Relaxed crystal structures

LiF (Fm-3m), relaxed in r2SCAN:
{"group": "Fm-3m", "cell": {"a": 3.99}, "sites": [["Li", "4a", 0, 0, 0], ["F", "4b", 0.5, 0.5, 0.5]]}

Li2TiF6 (P42/mnm), relaxed in r2SCAN:
{"group": "P4_2/mnm", "cell": {"a": 4.623, "c": 8.876}, "sites": [["Ti", "2a", 0, 0, 0], ["Li", "4e", 0, 0, 0.3385], ["F", "4f", 0.2874, 0.2874, 0], ["F", "8j", 0.3056, 0.3056, 0.3452]]}

Li6MgF8 (Fm-3m), relaxed in r2SCAN:
{"group": "Fm-3m", "cell": {"a": 8.125}, "sites": [["Mg", "4a", 0, 0, 0], ["Li", "24d", 0, 0.25, 0.25], ["F", "8c", 0.25, 0.25, 0.25], ["F", "24e", 0.238, 0, 0]]}

LiF (P63/mmc), relaxed in r2SCAN:
{"group": "P6_3/mmc", "cell": {"a": 2.776, "c": 4.783}, "sites": [["Li", "2a", 0, 0, 0], ["F", "2c", "1/3", "2/3", 0.25]]}
